Relaxed structures: Fm-3m Al(111) on P-62m CaAgAs(10-10)

9 cells of Al(111) on 2 of CaAgAs(10-10), with [1-10] along [1-213]; the film is strained by +1.1% and −1.7% in the plane and +0.5% along its normal. The learned potential PET-MAD placed the film on the substrate, for up to three pairs of terminations. DFT then relaxed up to 6 Å on each side of the interface, with the rest of the substrate held and the rest of the film rigid, and the same atoms of each slab alone.

The interface (Ag24Al54As24Ca24), relaxed in r2SCAN+rVV10:
126
Lattice="4.2642 7.1804 0 -4.2642 7.1804 0 0 0 50.4" pbc="T T F"
As 0.001 0.005 6.834
As 0.001 7.186 6.834
Ca -0.001 2.899 6.921
Ca -0.001 10.079 6.921
Ag -2.132 5.588 7.09
Ag 2.132 5.588 7.09
Ag -2.137 8.082 8.383
Ag 2.127 8.082 8.383
As -2.132 10.751 8.835
As 2.132 10.751 8.835
Ca -0.001 5.732 9.435
Ca -0.001 12.912 9.435
Ca -0.001 2.072 10.478
Ca -0.001 9.253 10.478
As -2.133 7.178 11
As 2.131 7.178 11
Ag -2.132 4.486 11.487
Ag 2.132 4.486 11.487
As 0 3.59 13.039
Ca 0 6.562 13.039
Ag -2.132 8.979 13.039
Ag 2.132 8.979 13.039
As 0 10.771 13.039
Ca 0 13.742 13.039
Ag -2.132 4.486 14.591
Ag 2.132 4.486 14.591
As -2.132 7.18 15.112
As 2.132 7.18 15.112
Ca 0 2.104 15.612
Ca 0 9.285 15.612
Ca 0 5.695 16.684
Ca 0 12.875 16.684
As -2.132 3.59 17.184
As 2.132 3.59 17.184
Ag -2.132 8.076 17.706
Ag 2.132 8.076 17.706
As 0 0 19.257
Ca 0 2.971 19.257
Ag -2.132 5.388 19.257
Ag 2.132 5.388 19.257
As 0 7.18 19.257
Ca 0 10.152 19.257
Ag -2.132 8.076 20.809
Ag 2.132 8.076 20.809
As -2.132 3.59 21.33
As 2.132 3.59 21.33
Ca 0 5.695 21.831
Ca 0 12.875 21.831
Ca 0 2.104 22.902
Ca 0 9.285 22.902
As -2.132 7.18 23.403
As 2.132 7.18 23.403
Ag -2.132 4.486 23.924
Ag 2.132 4.486 23.924
As 0.026 3.581 25.452
Ca 0.014 6.554 25.464
Ag -2.13 8.963 25.458
Ag 2.134 8.987 25.462
As -0.022 10.762 25.452
Ca -0.011 13.735 25.464
Ag -2.13 4.537 26.902
Ag 2.135 4.486 27.029
As -2.129 7.153 27.493
As 2.135 7.169 27.518
Ca 0.047 2.105 28.032
Ca -0.04 9.285 28.032
Ca 0.04 5.632 29.164
Ca -0.032 12.815 29.166
As 2.136 10.737 29.352
As -2.126 10.691 29.722
Ag -2.127 7.835 30.036
Ag 2.138 8.138 29.995
Al -2.115 4.288 31.804
Al 0.713 4.261 32.036
Al -0.68 11.443 32.042
Al -0.678 1.886 32.078
Al 2.148 6.607 32.056
Al -3.518 6.659 32.094
Al -0.713 6.661 32.092
Al 0.711 9.07 32.083
Al -2.114 9.124 32.226
Al -0.705 5.071 34.425
Al 2.149 5.064 34.404
Al -2.114 7.476 34.432
Al 0.741 7.478 34.381
Al 3.558 7.478 34.38
Al 2.15 9.896 34.37
Al 0.74 12.252 34.426
Al 0.71 2.716 34.453
Al -0.675 9.896 34.456
Al -0.693 3.556 36.748
Al -2.114 5.95 36.748
Al 0.728 5.95 36.748
Al -3.536 8.343 36.748
Al -0.693 8.343 36.748
Al 2.15 8.343 36.748
Al -2.114 10.737 36.748
Al 0.728 10.737 36.748
Al -0.693 13.13 36.748
Al -0.693 1.961 39.056
Al -2.114 4.354 39.056
Al 0.728 4.354 39.056
Al -3.536 6.748 39.056
Al -0.693 6.748 39.056
Al 2.15 6.748 39.056
Al -2.114 9.141 39.056
Al 0.728 9.141 39.056
Al -0.693 11.534 39.056
Al 0.731 2.74 41.358
Al -0.69 5.133 41.358
Al 2.152 5.133 41.358
Al -2.112 7.527 41.358
Al 0.731 7.527 41.358
Al 3.574 7.527 41.358
Al -0.69 9.92 41.358
Al 2.152 9.92 41.358
Al 0.731 12.314 41.358
Al -0.693 3.528 43.682
Al -2.114 5.922 43.682
Al 0.729 5.921 43.682
Al -3.535 8.315 43.682
Al -0.693 8.315 43.682
Al 2.15 8.315 43.682
Al -2.114 10.709 43.682
Al 0.729 10.709 43.682
Al -0.693 13.102 43.682

The strained slab of Fm-3m Al(111) alone (Al54), relaxed in r2SCAN+rVV10:
54
Lattice="4.2642 7.1804 0 -4.2642 7.1804 0 0 0 25.6" pbc="T T F"
Al -0.688 1.784 6.937
Al -2.109 4.178 6.937
Al 0.734 4.178 6.937
Al -3.531 6.571 6.937
Al -0.688 6.571 6.937
Al 2.155 6.571 6.937
Al -2.109 8.964 6.937
Al 0.734 8.964 6.937
Al -0.688 11.358 6.937
Al 0.734 2.613 9.313
Al -0.687 5.006 9.313
Al 2.156 5.006 9.313
Al -2.109 7.4 9.313
Al 0.734 7.4 9.313
Al 3.577 7.4 9.313
Al -0.687 9.793 9.313
Al 2.156 9.793 9.313
Al 0.734 12.187 9.313
Al -0.687 3.456 11.645
Al -2.108 5.849 11.645
Al 0.734 5.849 11.645
Al -3.53 8.243 11.645
Al -0.687 8.243 11.645
Al 2.156 8.243 11.645
Al -2.108 10.636 11.645
Al 0.734 10.636 11.645
Al -0.687 13.03 11.645
Al -0.687 1.86 13.953
Al -2.108 4.254 13.953
Al 0.734 4.254 13.953
Al -3.53 6.647 13.953
Al -0.687 6.647 13.953
Al 2.156 6.647 13.953
Al -2.108 9.041 13.953
Al 0.734 9.041 13.953
Al -0.687 11.434 13.953
Al 0.737 2.64 16.255
Al -0.684 5.033 16.255
Al 2.158 5.033 16.255
Al -2.106 7.426 16.255
Al 0.737 7.426 16.255
Al 3.58 7.426 16.255
Al -0.684 9.82 16.255
Al 2.159 9.82 16.255
Al 0.737 12.213 16.255
Al -0.686 3.428 18.579
Al -2.108 5.821 18.579
Al 0.735 5.821 18.579
Al -3.529 8.215 18.579
Al -0.686 8.215 18.579
Al 2.156 8.215 18.579
Al -2.108 10.608 18.579
Al 0.735 10.608 18.579
Al -0.687 13.002 18.579

The interface (Ag24Al54As24Ca24), relaxed in r2SCAN+rVV10:
126
Lattice="4.2642 7.1804 0 -4.2642 7.1804 0 0 0 50.4" pbc="T T F"
Ag -2.136 8.409 6.677
Ag 2.128 8.409 6.677
As -2.13 3.754 6.905
As 2.134 3.754 6.905
Ca 0.002 5.638 7.273
Ca 0.002 12.818 7.273
Ca -0.003 2.271 8.503
Ca -0.003 9.451 8.503
As -2.133 7.157 8.948
As 2.131 7.157 8.948
Ag -2.136 4.495 9.501
Ag 2.128 4.495 9.501
Ca -0.001 6.577 11.006
Ag -2.131 8.998 11.026
Ag 2.133 8.998 11.026
Ca -0.001 13.757 11.006
As 0 3.614 11.082
As 0 10.794 11.082
Ag -2.132 4.486 12.556
Ag 2.132 4.486 12.556
As -2.132 7.18 13.077
As 2.132 7.18 13.077
Ca 0 2.104 13.578
Ca 0 9.285 13.578
Ca 0 5.695 14.649
Ca 0 12.875 14.649
As -2.132 3.59 15.15
As 2.132 3.59 15.15
Ag -2.132 8.076 15.671
Ag 2.132 8.076 15.671
As 0 0 17.223
Ca 0 2.971 17.223
Ag -2.132 5.388 17.223
Ag 2.132 5.388 17.223
As 0 7.18 17.223
Ca 0 10.152 17.223
Ag -2.132 8.076 18.775
Ag 2.132 8.076 18.775
As -2.132 3.59 19.296
As 2.132 3.59 19.296
Ca 0 5.695 19.796
Ca 0 12.875 19.796
Ca 0 2.104 20.868
Ca 0 9.285 20.868
As -2.132 7.18 21.368
As 2.132 7.18 21.368
Ag -2.132 4.486 21.89
Ag 2.132 4.486 21.89
As 0 3.59 23.441
Ca 0 6.562 23.441
Ag -2.132 8.979 23.441
Ag 2.132 8.979 23.441
As 0 10.771 23.441
Ca 0 13.742 23.441
Ag -2.132 4.486 24.993
Ag 2.132 4.486 24.993
As -2.121 7.178 25.474
As 2.123 7.178 25.474
Ca 0.002 2.083 26.007
Ca 0.002 9.268 26.016
Ca 0.002 12.824 26.984
Ca 0.002 5.682 27.066
As -2.116 3.59 27.622
As 2.122 3.59 27.621
Ag -2.132 8.05 28.045
Ag 2.141 8.05 28.045
As 0.005 14.285 29.361
Ca 0.004 2.852 29.582
As 0.005 7.271 29.56
Ca 0.004 10.253 29.607
Ag -2.029 5.436 29.735
Ag 2.041 5.436 29.731
Al 1.392 7.088 31.949
Al 0.008 14.319 31.855
Al -1.377 7.089 31.951
Al -1.405 11.847 32.188
Al 1.419 11.846 32.189
Al 0.007 4.632 32.25
Al -2.787 9.408 32.36
Al 2.803 9.407 32.361
Al 0.008 9.444 32.535
Al -2.828 6.259 34.522
Al 0.009 6.269 34.536
Al 2.846 6.259 34.522
Al 0.009 1.413 34.617
Al -1.41 3.869 34.603
Al 1.428 3.869 34.602
Al -1.431 8.598 34.677
Al 1.448 8.598 34.677
Al 0.009 11.071 34.673
Al 0.009 3.002 36.952
Al -1.413 5.395 36.952
Al 1.43 5.395 36.952
Al -2.834 7.789 36.952
Al 0.009 7.789 36.952
Al 2.851 7.789 36.952
Al -1.413 10.182 36.952
Al 1.43 10.182 36.952
Al 0.009 12.576 36.952
Al 0.009 4.598 39.26
Al -1.413 6.991 39.26
Al 1.43 6.991 39.26
Al -2.834 9.384 39.26
Al 0.009 9.384 39.26
Al 2.851 9.384 39.26
Al -1.413 11.778 39.26
Al 1.43 11.778 39.26
Al 0.009 14.171 39.26
Al 0.011 1.425 41.562
Al -1.41 3.818 41.562
Al 1.433 3.818 41.562
Al -2.832 6.212 41.562
Al 0.011 6.212 41.562
Al 2.854 6.212 41.562
Al -1.41 8.605 41.562
Al 1.433 8.605 41.562
Al 0.011 10.999 41.562
Al 0.009 3.03 43.887
Al -1.412 5.424 43.887
Al 1.43 5.424 43.887
Al -2.834 7.817 43.887
Al 0.009 7.817 43.887
Al 2.852 7.817 43.887
Al -1.412 10.211 43.887
Al 1.431 10.211 43.887
Al 0.009 12.604 43.887

The interface (Ag24Al54As24Ca24), relaxed in r2SCAN+rVV10:
126
Lattice="4.2642 7.1804 0 -4.2642 7.1804 0 0 0 51.2" pbc="T T F"
Ca -0.002 1.94 6.87
Ca -0.002 9.12 6.87
As -2.134 7.3 7.259
As 2.13 7.3 7.259
Ag -2.136 4.766 7.998
Ag 2.128 4.766 7.998
As -0.002 3.612 9.288
Ca -0.002 6.623 9.293
As -0.002 10.793 9.288
Ca -0.002 13.804 9.293
Ag -2.133 9.016 9.366
Ag 2.131 9.016 9.366
Ag -2.132 4.492 10.908
Ag 2.132 4.492 10.908
As -2.133 7.19 11.428
As 2.131 7.19 11.428
Ca 0 2.104 11.896
Ca 0 9.285 11.896
Ca 0 5.695 12.968
Ca 0 12.875 12.968
As -2.132 3.59 13.468
As 2.132 3.59 13.468
Ag -2.132 8.076 13.989
Ag 2.132 8.076 13.989
As 0 0 15.541
Ca 0 2.971 15.541
Ag -2.132 5.388 15.541
Ag 2.132 5.388 15.541
As 0 7.18 15.541
Ca 0 10.152 15.541
Ag -2.132 8.076 17.093
Ag 2.132 8.076 17.093
As -2.132 3.59 17.614
As 2.132 3.59 17.614
Ca 0 5.695 18.114
Ca 0 12.875 18.114
Ca 0 2.104 19.186
Ca 0 9.285 19.186
As -2.132 7.18 19.687
As 2.132 7.18 19.687
Ag -2.132 4.486 20.208
Ag 2.132 4.486 20.208
As 0 3.59 21.76
Ca 0 6.562 21.76
Ag -2.132 8.979 21.76
Ag 2.132 8.979 21.76
As 0 10.771 21.76
Ca 0 13.742 21.76
Ag -2.132 4.486 23.311
Ag 2.132 4.486 23.311
As -2.132 7.18 23.832
As 2.132 7.18 23.832
Ca 0 2.104 24.333
Ca 0 9.285 24.333
Ca 0.001 12.852 25.332
Ca 0.002 5.698 25.43
As -2.114 3.588 25.895
As 2.118 3.586 25.898
Ag -2.091 8.093 26.393
Ag 2.095 8.095 26.393
As 0.001 0.079 27.716
Ag -2.123 5.517 27.823
Ag 2.136 5.512 27.828
Ca 0.007 10.215 27.978
Ca 0.009 2.89 28.111
As 0.003 7.315 28.068
As -2.216 3.808 29.955
As 2.241 3.8 29.971
Ca 0.009 13.218 30.205
Ca 0.015 5.581 30.304
Ag -1.436 8.408 30.542
Ag 1.513 8.411 30.546
Al -1.458 11.502 32.472
Al 1.539 11.505 32.456
Al -1.452 6.763 32.799
Al 1.535 6.761 32.788
Al -2.869 9.12 32.763
Al 2.951 9.121 32.769
Al 0.042 9.189 32.797
Al 0.039 4.358 33.072
Al 0.043 13.842 33.09
Al 0.046 7.602 35.12
Al -1.388 10.01 35.122
Al 1.478 10.011 35.122
Al -1.407 5.197 35.237
Al 1.498 5.196 35.233
Al -2.779 7.611 35.2
Al 2.867 7.61 35.2
Al 0.044 2.793 35.256
Al 0.045 12.326 35.255
Al 0.045 1.267 37.531
Al -1.376 3.66 37.531
Al 1.466 3.66 37.531
Al -2.798 6.053 37.531
Al 0.045 6.053 37.531
Al 2.888 6.053 37.531
Al -1.376 8.447 37.531
Al 1.467 8.447 37.531
Al 0.045 10.84 37.531
Al 0.045 4.458 39.839
Al -1.376 6.851 39.839
Al 1.466 6.851 39.839
Al -2.798 9.245 39.839
Al 0.045 9.245 39.839
Al 2.888 9.245 39.839
Al -1.376 11.638 39.839
Al 1.466 11.638 39.839
Al 0.045 14.032 39.839
Al 0.048 2.844 42.141
Al -1.374 5.237 42.141
Al 1.469 5.237 42.141
Al -2.795 7.631 42.141
Al 0.048 7.631 42.141
Al 2.891 7.631 42.141
Al -1.374 10.024 42.141
Al 1.469 10.024 42.141
Al 0.048 12.418 42.141
Al 0.046 1.238 44.465
Al -1.376 3.632 44.465
Al 1.467 3.632 44.465
Al -2.797 6.025 44.465
Al 0.046 6.025 44.465
Al 2.888 6.025 44.465
Al -1.376 8.419 44.465
Al 1.467 8.419 44.465
Al 0.046 10.812 44.465
